Relaxed surfaces of CoCuSn2Zr2 (I-42d)

Miller indices refer to the conventional cell with roughly a = 6.1 Å, c = 12.3 Å. A slab's termination, or an adsorbate's site, needn't be the most stable one. Unless it was free, the lattice is the bulk crystal's, which may come from another functional.

A (103) slab (16 Co, 16 Cu, 32 Sn and 32 Zr atoms), relaxed in r2SCAN+rVV10:
96
Lattice="6.1319 0 0 0 22.089 0 0 0 28.5778" pbc="T T F"
Sn 4.392 9.812 7.408
Zr 1.257 9.669 7.707
Co 3.032 0.978 8.133
Sn 1.487 3.027 8.226
Co 0.021 11.768 8.16
Sn 4.679 13.96 8.321
Zr 4.587 2.828 8.499
Zr 1.602 13.836 8.45
Cu 3.083 5.079 8.785
Cu 0.026 16.074 8.817
Sn 4.667 18.23 9.081
Sn 1.579 7.157 9.174
Zr 4.747 7.281 9.23
Zr 1.704 18.208 9.274
Cu 0.064 20.334 9.599
Cu 3.053 9.303 9.681
Sn 4.666 0.305 9.996
Zr 1.564 0.565 9.981
Zr 4.634 11.488 10.014
Sn 1.573 11.415 10.145
Co 6.092 2.559 10.467
Co 3.019 13.567 10.48
Zr 1.46 4.656 10.865
Sn 4.621 4.695 10.88
Sn 1.549 15.66 10.895
Zr 4.52 15.681 10.867
Co 6.104 6.794 11.321
Co 3.01 17.808 11.287
Zr 4.619 19.839 11.733
Sn 1.565 19.96 11.718
Zr 1.521 8.815 11.836
Sn 4.584 8.898 11.789
Cu 3.084 22.063 12.132
Cu 6.128 11.01 12.227
Sn 1.527 2.103 12.58
Zr 4.667 2.101 12.559
Zr 1.604 13.137 12.631
Sn 4.588 13.134 12.61
Cu 3.062 4.223 13.002
Cu 6.119 15.255 13.026
Sn 1.526 6.335 13.448
Zr 4.588 6.41 13.407
Sn 4.583 17.374 13.42
Zr 1.508 17.457 13.371
Co 0 19.497 13.824
Co 3.057 8.455 13.901
Zr 1.443 21.63 14.247
Sn 4.602 21.624 14.239
Sn 1.536 10.588 14.339
Zr 4.509 10.583 14.331
Co 6.123 1.668 14.677
Co 3.066 12.715 14.754
Sn 4.592 3.789 15.129
Zr 1.523 3.714 15.17
Sn 1.517 14.839 15.158
Zr 4.574 14.755 15.207
Cu 6.128 5.901 15.576
Cu 3.053 16.957 15.552
Zr 4.67 19.075 15.946
Zr 1.601 8.022 16.019
Sn 4.593 8.021 15.998
Sn 1.522 19.079 15.968
Cu 0.018 10.15 16.445
Cu 3.062 21.203 16.351
Zr 4.587 1.308 16.742
Sn 1.518 1.225 16.789
Zr 1.553 12.373 16.845
Sn 4.631 12.253 16.86
Co 3.038 3.329 17.257
Co 6.076 14.404 17.291
Sn 1.555 5.428 17.698
Zr 4.526 5.467 17.712
Zr 1.454 16.532 17.711
Sn 4.615 16.553 17.683
Co 3.026 7.564 18.11
Co 6.085 18.646 18.098
Sn 4.639 20.798 18.432
Zr 4.63 9.558 18.597
Sn 1.6 9.819 18.582
Zr 1.568 20.724 18.564
Cu 6.119 0.82 18.897
Cu 3.13 11.878 18.979
Zr 1.681 2.843 19.348
Zr 4.77 14.005 19.304
Sn 4.645 2.966 19.404
Sn 1.601 13.983 19.497
Cu 0.017 5.044 19.793
Cu 3.092 16.139 19.761
Zr 1.521 7.296 20.079
Zr 4.668 18.377 20.128
Sn 1.613 18.252 20.257
Sn 4.553 7.096 20.352
Co 6.098 9.146 20.444
Co 3.087 20.445 20.418
Zr 4.323 0.454 20.871
Sn 1.326 0.312 21.17

A (305) slab (14 Co, 14 Cu, 28 Sn and 28 Zr atoms), relaxed in r2SCAN+rVV10 with the first 33 atoms held:
84
Lattice="6.1319 0 0 -3.066 23.9045 0 0 0 25.7823" pbc="T T F"
Cu 3.066 20.352 10.833
Sn 1.533 18.192 11.033
Zr -1.533 18.143 11.092
Co 3.066 16.04 11.225
Zr -1.615 13.884 11.421
Sn 1.538 13.884 11.421
Co 3.066 11.728 11.617
Sn 1.533 9.575 11.809
Zr 4.599 9.625 11.75
Cu 3.066 7.416 12.009
Sn 1.528 5.26 12.205
Zr 4.681 5.26 12.205
Cu 3.066 3.104 12.401
Sn 1.533 0.945 12.601
Zr 4.599 0.896 12.66
Co 0 22.697 12.793
Sn -1.528 20.541 12.989
Zr 1.451 20.541 12.989
Co 0 18.385 13.185
Zr 1.533 16.282 13.318
Sn -1.533 16.233 13.377
Cu 0 14.074 13.577
Zr 1.615 11.918 13.773
Sn 4.594 11.918 13.773
Cu 0 9.762 13.969
Zr 1.533 7.553 14.228
Sn 4.599 7.603 14.169
Co 0 5.45 14.361
Zr 1.451 3.294 14.557
Sn 4.604 3.294 14.557
Co 0 1.138 14.754
Zr -1.533 22.939 14.887
Sn 1.533 22.89 14.946
Sn 1.547 9.213 7.481
Cu 3.074 7.06 7.75
Zr 4.644 9.335 7.733
Sn 1.609 4.871 7.845
Zr 4.66 4.802 8.01
Sn 1.475 0.537 8.121
Zr 4.454 0.56 8.331
Co 3.074 2.718 8.282
Sn -1.589 20.19 8.514
Zr 1.446 20.279 8.724
Co 0.029 22.358 8.661
Cu -0.027 18.044 8.914
Sn -1.474 15.84 8.99
Zr 1.693 15.878 9.183
Cu 0.039 13.719 9.306
Sn -1.477 11.631 9.441
Zr 1.615 11.424 9.505
Co -0.037 9.368 9.686
Zr 1.46 7.208 9.837
Sn 4.622 7.21 9.857
Co -0.041 5.072 10.02
Zr 1.574 2.939 10.145
Sn 4.645 2.899 10.281
Cu 0.015 0.748 10.426
Zr -1.395 22.508 10.618
Sn 1.583 22.527 10.688
Cu 3.068 20.737 15.164
Sn 1.585 18.556 15.292
Zr -1.395 18.575 15.36
Cu 3.083 16.426 15.556
Sn 1.582 14.295 15.691
Co 3.01 12.097 15.921
Zr -1.484 14.206 15.85
Zr 4.469 10.028 16.098
Co 3.069 7.774 16.164
Sn 1.512 9.852 16.22
Zr 4.688 5.728 16.424
Sn 1.636 5.64 16.544
Cu 3.1 3.481 16.657
Zr 4.758 1.307 16.793
Sn 1.593 1.348 16.99
Cu -0.027 23.044 17.064
Co 0.025 18.722 17.312
Zr 1.44 20.805 17.261
Sn -1.59 20.895 17.472
Zr 1.357 16.608 17.645
Co -0.027 14.447 17.69
Zr 1.515 12.328 17.873
Sn -1.619 16.643 17.862
Cu -0.168 10.256 18.241
Sn 4.438 12.386 18.299

A (105) slab (20 Co, 20 Cu, 40 Sn and 40 Zr atoms), relaxed in r2SCAN+rVV10:
120
Lattice="6.1319 0 0 0 33.008 0 0 0 26.3579" pbc="T T F"
Sn 1.576 5.336 7.515
Zr 4.696 5.282 7.683
Co 6.094 0.686 8.016
Sn 4.615 12.2 8.01
Co 3.086 17.184 8.016
Sn 1.473 28.766 7.983
Zr 1.612 12.002 8.244
Zr 4.593 28.578 8.222
Cu 3.106 7.333 8.389
Cu 6.101 23.932 8.409
Sn 4.442 2.541 8.549
Sn 1.444 19.157 8.472
Zr 1.317 2.568 8.725
Zr 4.436 18.976 8.743
Cu 0.077 14.138 8.904
Cu 3.086 30.688 8.896
Sn 4.508 25.842 9.063
Sn 1.55 9.276 9.151
Zr 4.603 9.5 9.214
Zr 1.46 26.074 9.188
Co 6.048 4.543 9.552
Sn 4.719 16.119 9.715
Co 3.092 20.921 9.662
Sn 1.588 32.661 9.71
Zr 1.719 16.241 9.793
Zr 4.729 32.745 9.795
Co 3.051 11.341 10.103
Co 6.074 27.869 10.077
Sn 1.567 22.975 10.18
Zr 1.536 6.448 10.396
Sn 4.603 6.557 10.404
Zr 4.629 22.912 10.402
Cu 3.029 1.694 10.64
Cu 0.043 18.173 10.623
Zr 4.561 13.349 10.883
Sn 1.597 13.373 10.916
Zr 1.436 29.878 10.87
Sn 4.596 29.885 10.914
Cu 3.046 25.004 11.126
Cu 0.006 8.516 11.214
Zr 1.615 20.246 11.413
Sn 1.509 3.682 11.525
Zr 4.559 3.747 11.473
Sn 4.691 20.15 11.517
Co 3.1 15.346 11.751
Co 6.104 31.856 11.756
Sn 1.515 27.006 12.03
Zr 4.653 26.989 12.009
Zr 1.625 10.483 12.057
Sn 4.616 10.504 12.076
Co 0.005 22.193 12.302
Co 3.051 5.665 12.365
Zr 1.495 0.741 12.634
Sn 4.563 0.83 12.628
Zr 4.626 17.24 12.63
Sn 1.561 17.332 12.627
Cu 0.038 12.499 12.875
Cu 3.039 28.995 12.864
Zr 1.45 24.138 13.113
Sn 1.53 7.647 13.207
Zr 4.516 7.671 13.245
Sn 4.596 24.161 13.151
Cu 6.105 2.814 13.494
Cu 3.104 19.31 13.483
Sn 4.627 14.477 13.731
Zr 1.56 14.569 13.728
Sn 1.497 30.979 13.73
Zr 4.561 31.068 13.724
Co 6.117 26.143 13.993
Co 3.071 9.616 14.056
Zr 1.587 4.82 14.349
Sn 4.581 4.803 14.328
Sn 1.55 21.305 14.282
Zr 4.691 21.326 14.301
Co 0.034 16.463 14.607
Co 3.038 32.961 14.602
Sn 1.625 11.659 14.841
Sn 4.575 28.127 14.833
Zr 4.681 11.563 14.944
Zr 1.493 28.061 14.884
Cu 3.072 23.293 15.144
Cu 6.112 6.805 15.232
Sn 1.53 1.924 15.444
Sn 4.663 18.435 15.442
Zr 4.502 1.931 15.488
Zr 1.495 18.46 15.475
Cu 3.109 13.636 15.735
Cu 6.095 30.115 15.718
Zr 1.563 8.897 15.956
Sn 1.537 25.251 15.954
Zr 4.601 25.361 15.961
Sn 4.633 8.834 16.178
Co 3.008 3.94 16.281
Co 6.117 20.467 16.255
Zr 4.785 15.568 16.565
Sn 1.653 15.69 16.643
Zr 1.663 32.072 16.563
Sn 4.654 32.156 16.648
Co 0.026 10.888 16.696
Co 2.982 27.266 16.806
Zr 1.537 22.309 17.144
Zr 4.526 5.735 17.17
Sn 4.616 22.532 17.207
Sn 1.442 5.967 17.294
Cu 0.02 1.121 17.461
Cu 3.143 17.671 17.454
Zr 1.37 12.833 17.615
Zr 4.383 29.241 17.633
Sn 1.376 29.268 17.809
Cu 3.035 7.877 17.949
Sn 4.51 12.651 17.885
Cu 0.04 24.476 17.969
Zr 1.527 3.23 18.136
Zr 4.678 19.807 18.114
Co 0.02 14.625 18.341
Sn 1.549 19.609 18.348
Co 3.028 31.123 18.341
Sn 4.539 3.042 18.375
Zr 1.63 26.527 18.675
Sn 4.642 26.473 18.843

A (001) slab (4 Co, 4 Cu, 8 Sn and 8 Zr atoms), relaxed in r2SCAN+rVV10 with the first 12 atoms held:
24
Lattice="6.1319 0 0 0 6.1319 0 0 0 25.6994" pbc="T T F"
Cu 3.066 0 10.557
Co 0 3.066 10.557
Sn 4.599 1.538 12.085
Zr 1.533 1.615 12.085
Zr 4.599 4.517 12.085
Sn 1.533 4.594 12.085
Cu 0 0 13.614
Co 3.066 3.066 13.614
Sn 1.538 1.533 15.142
Zr 4.517 1.533 15.142
Zr 1.615 4.599 15.142
Sn 4.594 4.599 15.142
Cu 3.066 3.066 7.559
Co 0 0 7.766
Sn 1.581 1.563 8.953
Sn 4.551 4.569 8.953
Zr 4.759 1.504 9.075
Zr 1.373 4.628 9.075
Co 3.066 0 16.63
Cu 0 3.066 16.691
Zr 1.644 1.456 18.139
Zr 4.488 4.676 18.139
Sn 4.623 1.541 18.285
Sn 1.509 4.591 18.285

A (310) slab (12 Co, 12 Cu, 24 Sn and 24 Zr atoms), relaxed in r2SCAN+rVV10 with the first 36 atoms held:
72
Lattice="11.4622 0 0 -4.9398 10.3431 0 0 0 27.604" pbc="T T F"
Zr 8.252 0.217 11.404
Sn 9.816 2.845 11.383
Co 4.901 4.137 11.378
Zr -0.08 5.472 11.352
Sn 1.618 8.015 11.373
Cu -3.3 9.309 11.378
Cu 5.731 0 12.348
Sn 2.45 3.876 12.349
Co -2.47 5.172 12.348
Zr 4.098 6.451 12.27
Sn 5.703 9.053 12.346
Zr 0.793 1.307 12.425
Co 9.822 1.034 13.317
Zr 4.841 2.369 13.291
Sn 6.538 4.912 13.312
Cu 1.621 6.206 13.317
Zr -3.229 7.457 13.343
Sn -1.666 10.085 13.322
Zr 9.019 3.348 14.209
Sn 7.371 0.773 14.288
Co 2.451 2.069 14.287
Sn -0.839 5.95 14.285
Cu 5.712 7.24 14.287
Zr 0.774 8.547 14.364
Zr 4.821 9.609 15.23
Sn -0.003 1.809 15.251
Cu 6.542 3.103 15.256
Zr 1.691 4.354 15.282
Sn 3.255 6.982 15.261
Co -1.659 8.274 15.256
Zr 2.477 0.245 16.148
Sn 4.082 2.847 16.224
Cu -0.83 4.137 16.226
Sn 7.351 8.013 16.227
Co 2.431 9.309 16.226
Zr 5.695 5.444 16.303
Cu 3.056 5.073 7.673
Co 11.368 0.03 7.788
Sn 0.563 4.861 8.337
Sn 3.914 10.006 8.342
Zr -0.777 2.093 8.55
Zr 2.405 7.441 8.65
Sn 4.969 5.911 9.335
Sn 1.765 0.739 9.387
Cu 8.2 2.019 9.463
Zr 6.398 8.538 9.464
Zr 3.416 3.299 9.584
Co 0.021 7.217 9.582
Sn 5.778 1.787 10.334
Sn -2.488 6.985 10.313
Cu 0.844 3.083 10.409
Co 4.052 8.217 10.428
Zr -0.823 9.537 10.369
Zr 7.341 4.459 10.471
Zr 6.644 1.208 17.198
Co 3.203 5.153 17.171
Zr -1.684 6.545 17.168
Cu 6.503 10.317 17.193
Sn 8.171 3.887 17.316
Sn -0.036 9.059 17.27
Co 7.261 6.265 18.049
Zr 2.389 7.475 18.019
Cu 4.06 1.022 18.131
Zr -0.807 2.33 18.171
Sn 0.698 5.016 18.231
Sn 4.04 10.102 18.264
Zr 3.047 3.412 18.967
Zr 6.5 8.348 19.028
Sn 1.647 0.59 19.24
Sn 4.914 5.719 19.294
Co 0.779 2.968 19.785
Cu 4.077 8.103 19.968

A (305) slab (14 Co, 14 Cu, 28 Sn and 28 Zr atoms), relaxed in r2SCAN+rVV10 with the first 30 atoms held:
84
Lattice="6.1319 0 0 -3.066 23.9045 0 0 0 25.7783" pbc="T T F"
Zr 1.451 11.159 11.025
Sn 4.604 11.159 11.025
Co 0 9.003 11.221
Zr 1.533 6.9 11.354
Sn 4.599 6.85 11.413
Cu 0 4.691 11.613
Zr 1.615 2.535 11.809
Sn 4.594 2.535 11.809
Cu 0 0.379 12.005
Sn 1.533 22.125 12.205
Zr -1.533 22.076 12.264
Co 3.066 19.972 12.397
Zr -1.615 17.816 12.593
Sn 1.538 17.816 12.593
Co 3.066 15.66 12.789
Zr -1.533 13.557 12.922
Sn 1.533 13.508 12.981
Cu 3.066 11.349 13.181
Sn 1.528 9.193 13.377
Zr 4.681 9.193 13.377
Cu 3.066 7.037 13.573
Zr 4.599 4.828 13.832
Sn 1.533 4.878 13.773
Co 3.066 2.725 13.965
Sn 1.538 0.569 14.161
Zr 4.517 0.569 14.161
Co 0 22.318 14.357
Sn -1.533 20.165 14.55
Zr 1.533 20.214 14.491
Cu 0 18.006 14.75
Sn 4.531 2.102 7.405
Zr 1.525 2.176 7.734
Sn 1.439 21.728 7.701
Co 6.12 0.065 7.888
Zr -1.703 21.77 7.942
Sn 1.468 17.482 8.098
Zr -1.632 17.574 8.313
Co 3.095 19.652 8.262
Cu 3.031 15.329 8.508
Sn 1.57 13.112 8.591
Zr -1.403 13.16 8.786
Cu 3.08 10.976 8.927
Sn 1.607 8.812 9.019
Zr 4.668 8.734 9.177
Zr 4.51 4.42 9.427
Sn 1.498 4.577 9.376
Co 3.043 6.671 9.432
Co 3.039 2.357 9.664
Zr 4.655 0.226 9.758
Sn 1.589 0.174 9.892
Cu 0.018 21.934 10.025
Zr 1.677 19.792 10.219
Sn -1.478 19.809 10.288
Cu 0.012 17.633 10.412
Sn -1.522 15.504 10.633
Zr 1.546 15.42 10.676
Co -0.068 13.324 10.807
Sn -1.481 15.829 14.893
Zr 1.673 15.849 14.964
Cu 0.019 13.702 15.156
Sn -1.481 11.549 15.303
Zr 1.577 11.508 15.44
Co -0.037 9.371 15.562
Sn 4.61 7.253 15.718
Zr 1.454 7.233 15.758
Co -0.056 5.081 15.913
Zr 1.539 3.009 16.025
Sn 4.633 2.813 16.155
Cu 0.051 0.734 16.295
Zr -1.376 22.493 16.407
Sn 1.593 22.523 16.592
Cu 3.037 20.317 16.671
Co 3.099 15.998 16.918
Zr -1.624 18.078 16.857
Sn 1.474 18.166 17.069
Co 3.08 11.731 17.296
Zr -1.671 13.891 17.25
Sn 1.48 13.914 17.462
Zr 4.663 9.65 17.583
Cu 3.077 7.413 17.845
Sn 1.608 9.594 17.752
Zr 4.72 5.215 17.898
Cu 2.986 3.175 18.206
Sn 1.487 5.32 18.235
